Relaxed structures: amorphous SiO2/HfO2 with an oxide layer of 75% Ra and 25% Ca

Each slab has the added oxide between SiO2 below and HfO2 above. Learned potentials melted, quenched and relaxed it. DFT then relaxed only its middle, for up to 12 steps.

A slab (Ca2Hf24O104Ra6Si24), relaxed in r2SCAN:
160
Lattice="10.5 0 0 0 10.5 0 0 0 30" pbc="T T F"
O 6.88 1.986 5.471
O 9.453 3.037 5.46
O 0.9 5.006 5.564
O 8.8 5.603 5.685
O 7.811 8.13 5.706
O 8.746 0.333 5.843
O 3.539 5.602 5.862
Si 8.409 1.913 6.046
O 6.226 5.941 5.964
O 4.389 0.881 6.123
Si 9.922 4.499 6.08
O 1.839 7.519 6.074
O 4.967 3.49 6.169
Si 2.026 5.938 6.327
Si 7.684 6.596 6.307
Si 5.539 1.998 6.393
O 10.185 8.838 6.393
O 2.057 10.131 6.375
Si 4.941 5.082 6.48
Si 8.664 9.329 6.454
Si 1.22 8.806 6.817
Si 3.386 0.126 7.164
O 8.416 2.32 7.618
O 10.035 4.465 7.709
O 5.978 1.661 7.939
O 1.813 5.718 7.928
O 7.998 6.759 7.921
O 3.985 9.291 7.85
O 8.048 9.364 7.974
O 4.933 5.23 8.084
O 3.024 1.074 8.408
O 1.264 8.725 8.439
O 1.68 3.224 8.506
Si 0.859 4.606 8.623
O 5.887 7.891 8.633
Si 7.259 2.281 8.733
Si 7.469 8.053 8.773
Si 4.512 8.521 9.151
Si 2.733 2.341 9.338
O 6.708 3.711 9.338
Si 5.211 4.355 9.409
O 4.088 3.21 9.629
O 3.627 7.245 9.636
O 7.753 1.398 9.958
Si 1 8.693 10.025
O 0.415 4.784 10.167
O 7.877 8.107 10.324
O 10.119 9.433 10.41
O 4.698 9.517 10.437
O 0.832 7.19 10.522
O 2.1 1.808 10.702
O 5.151 5.377 10.713
O 2.182 9.349 10.905
Si 3.906 6.41 11.022
O 9.982 1.674 11.338
Si 1.025 5.791 11.281
Si 8.87 8.935 11.321
Si 8.411 1.327 11.432
O 2.632 5.499 11.421
Si 3.617 9.199 11.621
Si 1 1.916 11.904
O 8.187 10.278 11.934
O 3.995 7.647 12.089
O 7.602 2.243 12.486
O 9.226 7.978 12.534
O 1.075 3.354 12.561
O 0.368 5.932 12.743
O 1.384 0.751 12.964
O 3.723 10.029 12.978
Ca 6.734 4.593 13.076
Si 9.716 6.844 13.587
O 5.083 5.619 13.786
O 8.586 5.712 13.833
Si 2.614 0.355 13.962
Ca 9.96 3.842 13.962
Ra 3.037 4.188 14.18
Hf 7.62 1.529 14.519
O 3.424 1.562 14.588
O 9.457 1.793 14.671
O 10.358 7.486 14.884
Ra 4.651 7.805 14.946
O 6.978 3.26 14.999
O 2.026 9.742 14.995
O 0.555 4.431 15.766
O 7.054 7.995 15.912
O 7.145 0.357 16.078
O 2.261 6.974 16.188
Hf 1.051 8.544 16.259
Ra 7.915 5.588 16.625
Ra 4.887 2.196 16.892
O 3.409 4.445 17.009
O 9.721 9.203 16.967
Ra 10.377 1.758 17.142
Hf 1.669 5.221 17.173
Hf 7.778 9.214 17.215
O 2.399 1.484 17.697
O 2.185 9.247 17.884
O 7.042 3.678 18.394
O 0.925 3.872 18.495
O 7.209 7.55 18.511
O 1.063 6.785 18.606
O 7.561 10.461 19.081
Hf 2.461 0.551 19.297
Hf 2.781 7.96 19.273
O 0.36 0.204 19.362
O 4.368 6.708 19.389
O 4.428 1.459 19.487
O 4.011 9.517 19.791
O 9.333 2.285 20.125
Hf 7.754 3.609 20.134
Ra 3.997 4.015 20.134
Hf 6.171 7.115 20.088
O 9.367 5.076 20.165
Hf 5.753 0.194 20.275
Hf 0.42 3.564 20.33
Hf 10.487 6.88 20.366
O 9.351 8.504 20.406
Hf 9.29 10.466 20.37
O 1.786 2.045 20.733
O 6.678 5.29 20.798
O 1.589 8.369 20.766
O 6.766 1.89 20.878
O 1.471 5.305 20.88
O 6.535 8.875 20.914
O 0.177 0.065 22.468
O 5.428 0.067 22.471
O 0.176 3.56 22.463
O 5.427 3.565 22.472
O 0.175 7.064 22.464
O 5.427 7.065 22.471
O 2.708 0.064 22.662
O 7.957 0.069 22.666
O 2.707 3.566 22.659
O 7.956 3.567 22.665
O 2.706 7.064 22.663
O 7.956 7.068 22.671
Hf 1.592 1.814 22.945
Hf 1.594 5.313 22.945
Hf 1.594 8.815 22.947
Hf 6.842 1.818 22.955
Hf 6.844 5.317 22.956
Hf 6.845 8.819 22.954
Hf 4.18 0.064 24.054
Hf 9.431 0.067 24.054
Hf 4.178 3.564 24.054
Hf 9.432 3.565 24.052
Hf 4.18 7.064 24.055
Hf 9.434 7.065 24.055
O 0.23 1.815 24.424
O 5.477 1.815 24.431
O 0.23 5.313 24.42
O 5.478 5.316 24.43
O 0.23 8.81 24.423
O 5.478 8.814 24.427
O 3.035 1.817 24.47
O 8.286 1.818 24.479
O 3.035 5.314 24.476
O 8.288 5.316 24.481
O 3.036 8.816 24.477
O 8.288 8.821 24.481

A slab (Ca2Hf24O104Ra6Si24), relaxed in r2SCAN:
160
Lattice="10.5 0 0 0 10.5 0 0 0 30" pbc="T T F"
O 8.882 0.385 5.178
O 0.942 1.291 5.272
O 3.593 0.827 5.405
O 0.524 9.231 5.401
O 6.196 0.616 5.491
O 0.556 6.672 5.633
Si 10.387 0.167 5.758
O 2.601 3.229 5.914
Si 7.65 1.052 6.024
Si 2.325 1.642 6.014
O 7.774 2.646 5.971
O 9.667 4.363 6.13
O 2.803 8.039 6.137
O 5.389 7.23 6.32
Si 1.197 8.036 6.254
Si 4.857 0.524 6.389
O 7.023 5.058 6.394
O 4.294 5.002 6.725
Si 0.125 5.529 6.699
Si 8.195 3.984 6.75
Si 5.708 5.776 6.982
Si 4.173 8.086 6.998
Si 2.924 4.26 7.129
O 4.696 9.592 7.09
O 10.269 0.291 7.369
O 1.544 5.079 7.359
O 7.701 0.554 7.576
O 2.305 1.253 7.618
O 4.858 1.587 7.647
O 9.619 6.216 7.793
O 0.794 8.129 7.851
O 8.339 3.732 8.347
O 8.791 8.791 8.273
Si 8.999 10.402 8.279
Si 3.509 1.893 8.524
O 3.242 3.494 8.534
O 3.883 7.493 8.492
Si 9.894 7.629 8.529
O 5.988 5.991 8.57
O 9.156 0.268 9.828
O 3.546 1.241 9.985
Si 8.614 3.676 9.956
Si 6.19 6.614 10.044
Si 3.597 7.847 10.038
O 10.17 7.417 10.103
O 2.804 9.237 10.085
O 7.621 7.351 10.153
O 9.854 2.686 10.297
O 5.168 7.818 10.546
O 7.229 3.137 10.642
O 8.943 5.142 10.575
Si 2.638 0.181 10.812
O 1.111 0.691 10.801
Si 10.052 1.171 10.884
Si 8.95 6.727 10.923
O 2.827 6.758 10.977
O 6.154 5.485 11.177
O 4.747 3.369 11.666
Si 6.27 3.936 11.707
Ra 7.314 9.636 12.129
O 9.401 0.855 12.294
O 3.33 10.456 12.258
O 2.12 3.655 12.377
O 8.83 7.255 12.416
Si 2.796 6.53 12.599
Si 3.686 3.749 12.859
O 9.944 4.231 13.08
O 3.894 5.425 13.118
O 6.914 3.927 13.17
O 1.387 6.004 13.213
O 3.212 7.946 13.313
Si 0.998 4.354 13.398
Si 3.17 9.597 13.648
Ca 8.307 5.584 13.741
O 4.018 2.93 14.163
O 1.843 9.994 14.404
Ra 9.145 2.091 14.525
O 4.502 9.822 14.554
O 7.641 10.193 14.69
O 1.222 3.727 14.866
O 6.236 7.693 15.446
Ca 4.001 7.197 15.56
Ra 10.286 8.956 15.635
Ra 5.901 3.718 15.707
Hf 6.135 9.859 15.861
Ra 2.726 1.525 16.015
O 8.148 5.574 15.975
O 0.088 0.912 16.43
O 1.895 7.48 16.524
O 5.979 1.21 16.737
O 4.157 5.31 16.885
Ra 0.516 5.106 16.968
Hf 7.272 7.04 17.043
O 4.24 8.805 17.476
O 6.843 9.047 17.568
O 9.007 7.572 17.951
Hf 2.599 8.054 18.243
O 8.384 0.74 18.347
Hf 10.225 1.375 18.283
O 1.641 2.487 18.298
O 9.432 3.224 18.309
O 5.762 3.579 18.449
O 5.993 6.638 18.529
O 1.394 9.591 18.645
Hf 6.682 1.679 18.688
Hf 4.605 5.146 18.754
O 2.426 6.043 18.913
Hf 5.63 8.879 19.232
O 5.566 0.339 19.497
O 10.151 5.727 19.497
Hf 9.027 7.403 19.954
O 3.897 7.908 20.013
Hf 9.096 4.052 20.112
Hf 2.067 2.453 20.205
O 3.472 4.02 20.224
O 0.421 1.026 20.291
O 7.386 8.65 20.327
O 7.627 2.583 20.387
O 7.862 5.728 20.424
O 2.994 0.587 20.456
O 0.63 7.808 20.533
Hf 1.397 5.815 20.558
Hf 1.393 9.819 20.628
O 0.671 3.885 20.736
O 5.268 5.805 21.497
O 5.269 2.313 21.626
O 5.256 9.321 21.627
O 8.658 0.448 22.112
Hf 4.329 0.592 22.128
O 8.727 4.047 22.117
O 2.772 5.919 22.109
O 8.791 7.531 22.067
Hf 4.337 7.567 22.127
O 2.743 9.216 22.149
O 2.858 2.398 22.205
Hf 4.367 4.035 22.169
Hf 7.233 2.311 22.422
Hf 7.232 5.814 22.422
Hf 7.233 9.312 22.425
O 6.343 0.562 23.047
O 6.344 4.062 23.04
O 6.342 7.562 23.049
O 0.318 2.302 23.079
O 0.317 5.808 23.081
O 0.317 9.306 23.09
Hf 9.754 0.56 23.795
Hf 9.756 4.06 23.782
Hf 9.755 7.56 23.791
O 3.395 0.558 23.968
Hf 2.068 2.307 24.015
O 3.397 4.062 23.967
Hf 2.069 5.809 24.017
O 3.399 7.56 23.979
Hf 2.07 9.306 24.021
O 8.54 2.31 24.142
O 8.538 5.804 24.137
O 8.538 9.306 24.148
O 1.029 0.56 24.864
O 1.03 4.055 24.855
O 1.028 7.554 24.862

A slab (Ca2Hf24O104Ra6Si24), relaxed in r2SCAN:
160
Lattice="10.5 0 0 0 10.5 0 0 0 30" pbc="T T F"
O 8.595 2.858 5.389
O 0.786 3.398 5.565
O 10.207 0.818 5.653
O 5.875 2.416 5.71
O 2.65 5.409 5.727
O 3.262 2.797 5.864
O 3.583 8.041 5.937
O 1.741 9.798 5.929
Si 10.053 2.413 5.991
O 4.184 0.282 6.149
Si 7.246 3.088 6.29
Si 2.167 3.931 6.268
O 9.866 8.601 6.347
Si 4.482 1.883 6.394
O 5.073 6.066 6.501
Si 3.532 6.531 6.541
O 7.477 7.368 6.539
Si 3.209 9.513 6.524
Si 0.245 10.005 6.463
O 7.181 4.684 6.572
Si 6.567 6.095 7.075
Si 8.673 8.107 7.371
O 10.048 2.59 7.601
O 7.49 2.323 7.699
O 2.063 4.099 7.903
O 4.572 2.184 7.983
O 2.935 6.519 8.062
O 3.147 9.309 8.127
O 0.291 10.341 8.053
O 8.343 9.506 8.166
Si 8.811 2.454 8.621
O 8.938 7.068 8.64
O 6.499 6.269 8.697
Si 2.335 5.307 8.973
Si 9.527 10.202 9.063
O 0.784 5.777 9.153
O 4.815 7.742 9.234
O 5.114 0.039 9.391
Si 4.16 9.192 9.437
O 8.989 1.146 9.505
Si 4.492 1.546 9.469
O 8.97 3.663 9.673
Si 10.097 6.648 9.784
O 3.393 4.824 9.988
Si 5.754 6.679 10.05
O 3.026 1.282 10.172
O 5.125 2.714 10.425
O 9.483 9.517 10.5
O 0.538 7.662 10.675
Si 4.45 4.102 10.938
O 5.617 5.234 10.904
O 9.255 5.82 10.917
O 3.795 9.054 11.049
Si 9.64 4.215 11.057
O 0.81 4.192 11.155
O 1.395 10.099 11.339
O 6.019 7.596 11.404
Si 0.188 9.04 11.442
Si 2.391 0.825 11.596
Si 4.557 8.029 12.126
O 1.448 2.032 12.164
O 3.448 3.808 12.192
Si 1.802 3.64 12.337
O 9.013 3.607 12.375
O 3.68 6.796 12.6
O 3.444 0.63 12.828
O 10.172 8.96 12.961
Ra 7.53 5.598 13.541
O 5.061 8.811 13.516
Ca 10.128 2.271 13.782
O 1.359 4.113 13.788
Si 2.982 0.947 14.378
Ca 2.555 6.018 14.401
O 1.437 0.478 14.544
O 2.603 8.39 14.707
Hf 0.594 8.963 14.705
Si 4.145 8.848 14.843
O 3.418 2.405 14.876
O 6.585 3.619 14.877
O 0.396 6.989 14.989
O 3.943 10.436 15.334
O 8.853 1.754 15.388
O 9.095 4.866 15.66
Hf 4.913 3.34 15.885
O 4.445 5.315 15.887
O 9.785 9.146 16.121
O 4.674 8.218 16.222
Ra 7.243 10.199 16.217
O 7.481 7.045 16.288
Hf 8.118 3.265 16.413
Hf 9.554 6.706 16.52
O 6.377 2.193 17.04
Ra 1.336 3.281 17.146
Hf 5.761 6.431 17.231
Hf 2.95 9.503 17.337
O 1.513 0.328 17.44
O 6.918 4.662 17.629
O 4.053 2.843 17.706
O 0.253 5.607 17.655
O 1.613 8.187 17.791
O 9.376 2.879 18.06
Hf 10.41 9.678 18.184
O 8.661 0.159 18.32
O 9.617 7.79 18.432
O 5.765 7.876 18.635
O 4.887 5.232 18.721
Hf 5.741 3.283 18.787
O 3.598 9.816 19.051
Hf 1.119 6.565 19.239
O 2.082 4.751 19.474
Hf 9.168 1.792 19.727
O 7.362 2.599 19.876
O 2.893 7.141 20.043
Ra 8.394 5.165 20.118
O 0.034 10.478 20.057
Ra 2.544 1.586 20.249
Hf 4.522 8.378 20.232
Ra 7.88 8.888 20.304
Hf 3.806 5.22 20.386
O 4.738 3.347 20.58
O 10.411 2.951 20.735
O 0.022 6.596 20.814
O 5.343 6.608 20.922
O 5.483 9.947 20.899
O 3.943 1.37 22.489
O 9.193 1.376 22.483
O 3.939 4.874 22.486
O 9.188 4.876 22.484
O 3.942 8.374 22.489
O 9.191 8.367 22.486
O 1.218 1.369 22.685
O 6.47 1.37 22.675
O 1.216 4.87 22.689
O 6.466 4.87 22.677
O 1.218 8.364 22.687
O 6.468 8.371 22.677
Hf 0.104 3.119 22.97
Hf 5.353 3.119 22.967
Hf 0.102 6.617 22.976
Hf 5.352 6.62 22.966
Hf 0.105 10.117 22.969
Hf 5.352 10.121 22.971
Hf 2.689 1.368 24.074
Hf 7.94 1.37 24.066
Hf 2.69 4.868 24.075
Hf 7.936 4.869 24.067
Hf 2.69 8.366 24.076
Hf 7.937 8.369 24.068
O 3.983 3.119 24.44
O 9.231 3.122 24.439
O 3.986 6.62 24.443
O 9.231 6.619 24.448
O 3.983 10.122 24.446
O 9.231 10.123 24.436
O 1.541 3.118 24.501
O 6.789 3.12 24.493
O 1.543 6.617 24.507
O 6.79 6.62 24.492
O 1.541 10.116 24.499
O 6.791 10.12 24.494

A slab (Ca2Hf24O104Ra6Si24), relaxed in r2SCAN:
160
Lattice="10.5 0 0 0 10.5 0 0 0 30" pbc="T T F"
O 2.804 2.815 5.436
O 8.186 3.61 5.417
O 4.209 0.537 5.647
O 5.684 2.677 5.583
O 9.304 6.249 5.674
O 7.726 0.898 5.801
O 0.268 4.088 5.757
O 0.856 7.983 5.859
Si 4.201 2.12 6.009
Si 7.235 2.443 6.092
Si 9.264 4.665 6.09
O 8.827 8.846 6.1
O 6.186 9.282 6.079
O 3.549 8.567 6.167
Si 1.425 3.113 6.327
Si 9.853 7.605 6.41
Si 4.667 9.713 6.468
Si 7.643 9.903 6.493
O 0.707 1.694 6.721
Si 2.077 8.446 6.842
O 1.689 9.894 7.447
O 4.124 2.274 7.615
O 8.797 4.752 7.645
O 7.365 2.613 7.714
O 1.978 3.761 7.713
Si 0.971 0.713 8.004
O 10.065 7.369 8.036
O 2.145 7.383 8.075
O 4.688 10.034 8.056
O 7.71 10.076 8.103
Si 2.926 2.761 8.582
Si 7.881 3.848 8.632
O 10.11 0.345 8.767
O 1.993 1.491 9.012
Si 0.854 7.152 9.039
O 6.588 4.585 9.271
Si 8.684 10.338 9.337
Si 4.714 10.128 9.661
O 3.641 3.542 9.758
O 1.022 5.71 9.801
O 8.877 3.528 9.865
O 8.537 8.951 10.17
O 8.07 0.992 10.294
O 5.055 1.123 10.259
O 0.738 8.21 10.282
O 5.861 9.193 10.305
O 3.258 9.784 10.29
O 6.871 6.886 10.402
Si 6.46 5.378 10.681
Si 7.155 8.401 10.846
Si 3.857 3.995 11.262
O 4.959 5.205 11.285
Si 8.897 3.924 11.435
Si 1.145 5.324 11.39
O 7.535 4.769 11.749
Si 2.695 10.37 11.728
O 2.413 4.413 11.811
O 10.258 4.644 11.833
Si 8.084 1.201 11.89
Si 5.069 1.333 11.876
Si 0.843 8.113 11.923
O 1.838 1.155 11.96
O 4.489 2.829 12.205
O 8.799 2.585 12.318
O 1.382 6.632 12.278
O 7.347 8.511 12.445
O 6.567 1.272 12.457
O 2.011 9.085 12.472
O 8.951 0.094 12.616
O 4.136 0.204 12.58
O 9.949 8.257 12.68
Si 8.674 9.094 13.266
Ca 2.449 1.455 14.229
O 8.52 9.282 14.798
Ra 5.689 4.301 14.855
Ra 9.525 1.586 15.147
O 1.349 3.058 15.369
O 9.362 4.918 15.53
O 4.141 2.223 15.555
O 1.566 0.042 15.801
Ra 3.12 8.236 15.797
O 7.466 2.923 16.054
Hf 0.71 4.869 16.204
O 2.927 4.912 16.405
O 0.84 6.844 16.62
O 5.137 9.114 16.817
Hf 2.936 2.991 16.866
O 6.652 5.445 16.938
Ra 7.481 8.069 17.017
Hf 8.271 4.37 17.179
Ra 5.986 1.015 17.446
O 9.838 1.078 17.691
O 10.45 3.847 17.694
Hf 1.022 10.464 17.715
O 9.993 9.01 18.226
O 1.945 1.752 18.261
O 2.199 8.912 18.383
O 4.101 3.156 18.486
Hf 0.387 7.209 18.517
O 9.08 6.203 18.558
O 8.253 3.022 18.791
O 1.603 5.653 19.032
Ra 4.507 5.941 18.98
O 7.532 9.953 19.064
Hf 10.187 2.369 19.193
O 6.546 7.375 19.687
O 0.659 0.176 19.892
Hf 9.186 9.794 19.974
O 5.843 1.5 20.119
Hf 3.043 2.532 20.105
O 1.164 3.251 20.25
Hf 7.926 6.217 20.335
O 6.658 4.616 20.361
Hf 2.237 9.279 20.448
Hf 7.219 2.717 20.507
O 1.027 7.651 20.507
Ca 5.823 9.491 20.482
O 8.95 1.303 20.733
O 3.397 0.69 20.79
O 3.314 4.442 20.925
O 9.587 4.702 20.918
Hf 1.245 5.261 20.865
O 8.927 8.012 20.91
O 3.862 8.212 20.873
O 2.435 2.709 22.529
O 7.686 2.717 22.532
O 2.44 6.215 22.528
O 7.688 6.213 22.533
O 2.438 9.72 22.532
O 7.689 9.713 22.533
O 4.964 2.712 22.726
O 10.213 2.715 22.728
O 4.966 6.215 22.729
O 10.216 6.213 22.722
O 4.968 9.714 22.723
O 10.216 9.713 22.73
Hf 3.849 0.962 23.016
Hf 9.101 0.963 23.016
Hf 3.853 4.463 23.012
Hf 9.1 4.464 23.016
Hf 3.854 7.965 23.014
Hf 9.102 7.962 23.017
Hf 1.187 2.712 24.115
Hf 6.434 2.712 24.116
Hf 1.188 6.212 24.111
Hf 6.438 6.213 24.119
Hf 1.188 9.713 24.117
Hf 6.437 9.713 24.116
O 0.039 0.964 24.544
O 2.481 0.965 24.492
O 5.288 0.963 24.542
O 7.729 0.966 24.487
O 0.041 4.466 24.541
O 2.482 4.462 24.482
O 5.29 4.463 24.541
O 7.731 4.465 24.491
O 0.041 7.96 24.542
O 2.482 7.965 24.483
O 5.291 7.967 24.544
O 7.732 7.963 24.489

A slab (Ca2Hf24O104Ra6Si24), relaxed in r2SCAN:
160
Lattice="10.5 0 0 0 10.5 0 0 0 30" pbc="T T F"
O 7.322 1.73 5.384
O 6.641 9.567 5.464
O 9.236 10.458 5.493
O 7.495 7.1 5.65
O 0.609 8.67 5.609
O 7.77 4.581 5.702
Si 7.697 0.242 5.936
O 1.306 0.767 5.853
O 10.034 6.24 5.915
O 2.22 6.694 6.11
O 4.83 7.526 6.052
Si 0.179 10.134 6.147
Si 6.352 8.117 6.196
O 3.028 2.708 6.323
Si 7.357 3.101 6.291
Si 8.454 5.959 6.292
O 4.219 4.967 6.412
Si 0.727 7.261 6.41
Si 3.73 6.478 6.676
O 5.844 3.1 6.908
Si 1.938 1.7 7.025
Si 4.263 3.494 7.079
O 8.655 2.882 7.219
O 7.672 0.173 7.571
O 0.671 2.4 7.826
O 6.643 8.289 7.779
O 0.143 10.117 7.778
O 8.443 6.073 7.925
O 0.541 7.594 8.01
O 2.887 0.908 8.111
O 3.634 6.554 8.274
Si 9.725 2.888 8.407
Si 7.491 9.409 8.579
O 3.903 3.24 8.671
Si 0.024 8.908 8.858
O 10.012 4.357 9.041
O 8.915 8.932 9.197
Si 8.719 5.302 9.292
O 9.457 1.805 9.602
O 7.439 4.33 9.594
Si 2.846 0.611 9.696
Si 4.229 6.779 9.76
O 6.602 9.978 9.834
O 5.077 5.425 9.978
O 3.785 9.841 9.978
O 5.348 7.862 10.132
O 1.28 0.505 10.178
Si 3.997 3.212 10.3
O 0.685 8.474 10.306
O 8.825 6.282 10.557
Si 5.247 9.407 10.629
Si 0.191 1.646 10.664
O 3.447 1.741 10.677
O 0.948 3.059 10.718
Si 6.267 4.6 10.68
O 2.994 7.155 10.71
O 5.498 3.204 10.95
O 3.088 4.285 11.113
Si 1.485 7.362 11.245
O 0.923 5.804 11.259
Si 1.527 4.304 11.568
O 6.847 5.349 11.994
Si 8.493 5.624 12.049
O 10.132 1.241 12.103
O 9.154 4.164 12.178
O 5.394 9.696 12.175
Ra 8.192 9.786 12.484
O 1.45 7.86 12.774
O 1.265 4.04 13.13
O 8.877 6.732 13.135
Hf 9.887 2.814 13.578
Ra 2.345 10.179 13.736
Ca 0.496 6.018 13.973
O 8.54 1.573 14.377
O 0.729 1.727 14.668
O 9.405 4.427 14.818
O 9.149 9.32 14.938
Ra 7.669 7.09 15.455
Hf 9.792 0.509 15.682
O 0.965 4.967 16.248
O 1.098 10.061 16.226
Si 9.932 4.395 16.375
O 6.467 9.152 16.492
Ra 6.335 1.598 16.631
Ca 1.694 2.688 16.761
O 9.922 2.829 16.853
O 3.882 8.908 16.998
O 8.869 5.303 17.221
O 8.65 0.788 17.293
O 3.353 1.252 17.361
Si 5.378 8.992 17.663
Hf 2.314 9.895 17.828
Ra 3.272 5.97 18.031
O 5.596 7.597 18.515
Ra 8.938 9.015 18.506
O 5.581 10.328 18.638
O 0.516 0.596 18.729
O 5.232 3.394 18.707
O 2.523 3.478 18.757
O 1.896 8.195 18.89
Hf 9.373 1.957 18.954
O 10.126 6.869 19.009
O 10.493 3.754 19.084
Hf 3.748 1.995 19.287
Hf 9.101 5.202 19.331
O 7.935 3.385 19.366
O 2.949 0.071 19.664
O 8.041 0.769 19.887
O 7.351 5.745 20.104
Hf 6.212 3.877 20.365
O 2.223 5.684 20.35
Hf 0.94 7.243 20.434
Hf 1.369 3.866 20.536
Hf 6.038 7.297 20.544
O 7.429 8.726 20.516
Hf 6.383 10.472 20.568
Hf 1.23 0.438 20.65
O 5.303 1.935 20.861
O 10.348 1.966 20.94
O 2.464 2.166 20.91
O 5.018 5.462 20.956
O 0.171 9.107 20.963
O 10.247 5.418 21.063
O 4.947 8.954 21.062
O 1.003 0.237 22.667
O 6.252 0.237 22.656
O 1.002 3.735 22.663
O 6.25 3.74 22.657
O 1.004 7.241 22.662
O 6.252 7.237 22.654
O 3.724 0.241 22.849
O 3.721 3.738 22.848
O 8.977 0.238 22.857
O 8.976 3.739 22.856
O 3.725 7.239 22.856
O 8.974 7.241 22.851
Hf 4.841 1.99 23.136
Hf 10.093 1.989 23.148
Hf 4.838 5.488 23.138
Hf 10.089 5.491 23.142
Hf 4.841 8.99 23.136
Hf 10.093 8.989 23.147
Hf 2.259 0.238 24.248
Hf 7.505 0.237 24.242
Hf 2.255 3.737 24.246
Hf 7.502 3.738 24.243
Hf 2.255 7.238 24.247
Hf 7.502 7.238 24.241
O 0.96 1.99 24.624
O 6.209 1.991 24.61
O 0.957 5.492 24.614
O 6.205 5.489 24.613
O 0.963 8.987 24.622
O 6.209 8.989 24.61
O 3.404 1.988 24.665
O 8.649 1.988 24.669
O 3.399 5.484 24.667
O 8.647 5.491 24.666
O 3.405 8.992 24.666
O 8.651 8.986 24.669

A slab (Ca2Hf24O104Ra6Si24), relaxed in r2SCAN:
160
Lattice="10.5 0 0 0 10.5 0 0 0 30" pbc="T T F"
O 9.89 1.242 5.436
O 2.17 0.05 5.477
O 4.675 0.869 5.502
O 7.197 1.579 5.679
O 4.207 8.718 5.839
O 5.341 3.475 5.958
Si 0.76 0.581 6.13
Si 3.661 10.243 6.107
Si 5.706 1.906 6.222
O 4.379 6.017 6.216
O 2.787 3.875 6.319
Si 8.631 1.666 6.43
Si 4.265 4.461 6.671
Si 4.683 7.5 6.829
O 0.191 9.733 6.836
O 8.65 3.185 7.019
O 0.354 4.46 6.987
O 1.183 1.843 7.055
O 6.298 7.531 7.091
Si 1.56 3.396 7.266
O 8.454 5.859 7.394
Si 9.352 4.511 7.623
O 8.646 0.603 7.672
O 3.704 10.429 7.732
O 5.608 1.663 7.839
Si 7.62 7.162 7.978
O 8.622 8.437 7.975
Si 9.533 9.768 7.979
O 3.813 7.754 8.185
O 4.452 4.374 8.296
Si 4.726 0.668 8.762
O 2.054 3.38 8.812
O 2.405 5.849 9.13
O 9.582 4.357 9.219
Si 3.165 4.463 9.319
Si 2.822 7.389 9.421
O 7.313 6.588 9.531
O 1.586 8.334 9.525
O 5.764 10.124 9.451
O 9.908 10.304 9.553
O 3.809 1.329 9.915
O 7.686 1.22 10.269
Si 9.246 0.957 10.568
Si 6.592 0.122 10.745
O 10.03 2.361 10.73
Si 9.839 4.014 10.736
O 3.526 4.245 10.897
O 5.985 4.643 10.921
Si 7.249 5.652 10.882
O 3.65 7.218 10.904
Si 3.909 0.713 11.422
O 8.462 4.657 11.363
O 3.806 9.59 11.431
O 7.313 9.4 11.488
O 0.507 4.658 11.567
O 5.533 0.903 11.727
Ra 1.024 9.341 11.704
Si 4.782 4.409 11.992
O 9.336 0.323 12.076
O 7.172 6.588 12.21
Si 3.939 8.164 12.189
O 2.757 1.151 12.391
Ca 2.009 3.208 12.359
Si 8.38 9.579 12.747
O 4.552 3.242 13.035
O 4.795 5.75 12.968
O 5.326 8.214 13.024
O 9.382 8.363 12.962
Si 6.038 6.773 13.375
O 2.798 8.05 13.375
Ra 9.722 5.889 13.8
O 7.722 10.117 14.086
O 1.195 3.868 14.232
Ra 5.397 0.825 14.395
O 6.61 6.624 14.831
Si 2.569 8.341 15.038
O 0.99 8.045 15.329
O 2.97 9.897 15.375
O 9.484 3.083 15.541
Si 0.642 3.185 15.568
O 1.21 1.67 15.807
Ra 9.749 10.128 15.906
Ra 3.879 4.628 15.992
O 3.432 7.334 15.97
O 4.402 1.619 16.617
O 7.157 1.161 16.705
O 1.156 4.218 16.706
Hf 2.62 0.758 16.997
Hf 8.204 2.812 17.074
O 6.9 4.229 17.173
Ra 5.957 7.824 17.226
Ca 1.422 7.416 17.582
O 1.292 9.937 17.807
Hf 5.71 1.043 18.226
O 4.106 10.155 18.229
O 2.141 2.331 18.433
O 9.782 2.925 18.366
O 2.473 5.725 18.448
O 10.284 5.932 18.535
O 5.053 5.823 18.567
O 9.384 9.548 18.638
Hf 1.063 4.241 18.752
O 4.77 2.758 18.856
O 7.306 2.26 19.07
Hf 6.135 4.238 19.118
O 6.619 9.93 19.112
O 7.676 7.373 19.552
Hf 0.686 9.77 19.712
O 2.166 8.333 19.753
O 7.82 4.536 20.123
Hf 3.644 5.965 20.075
Hf 9.14 6.137 20.107
Hf 8.154 9.208 20.088
Hf 3.25 2.33 20.171
Hf 8.953 2.663 20.186
Hf 3.774 9.542 20.166
O 2.207 0.493 20.342
O 2.397 4.164 20.352
O 4.781 0.849 20.629
O 9.867 0.814 20.605
O 10.25 4.24 20.615
O 4.677 7.777 20.613
O 4.918 4.479 20.734
O 10.033 8.001 20.665
O 3.591 2.578 22.294
O 8.842 2.572 22.29
O 3.584 6.087 22.298
O 8.835 6.082 22.291
O 3.582 9.585 22.295
O 8.832 9.582 22.288
O 0.869 2.579 22.482
O 6.118 2.58 22.482
O 0.862 6.081 22.489
O 6.11 6.082 22.492
O 0.86 9.583 22.489
O 6.109 9.581 22.49
Hf 4.997 0.832 22.777
Hf 10.247 0.831 22.774
Hf 5.002 4.329 22.779
Hf 10.253 4.327 22.773
Hf 4.995 7.833 22.783
Hf 10.247 7.832 22.775
Hf 2.334 2.579 23.876
Hf 7.586 2.577 23.873
Hf 2.333 6.082 23.88
Hf 7.585 6.079 23.875
Hf 2.33 9.583 23.879
Hf 7.583 9.58 23.875
O 8.876 0.826 24.248
O 3.629 4.33 24.247
O 8.88 4.326 24.241
O 8.876 7.832 24.246
O 1.183 0.835 24.304
O 3.626 0.832 24.252
O 6.435 0.833 24.303
O 1.189 4.329 24.302
O 6.441 4.328 24.303
O 1.183 7.832 24.302
O 3.624 7.837 24.255
O 6.436 7.831 24.305
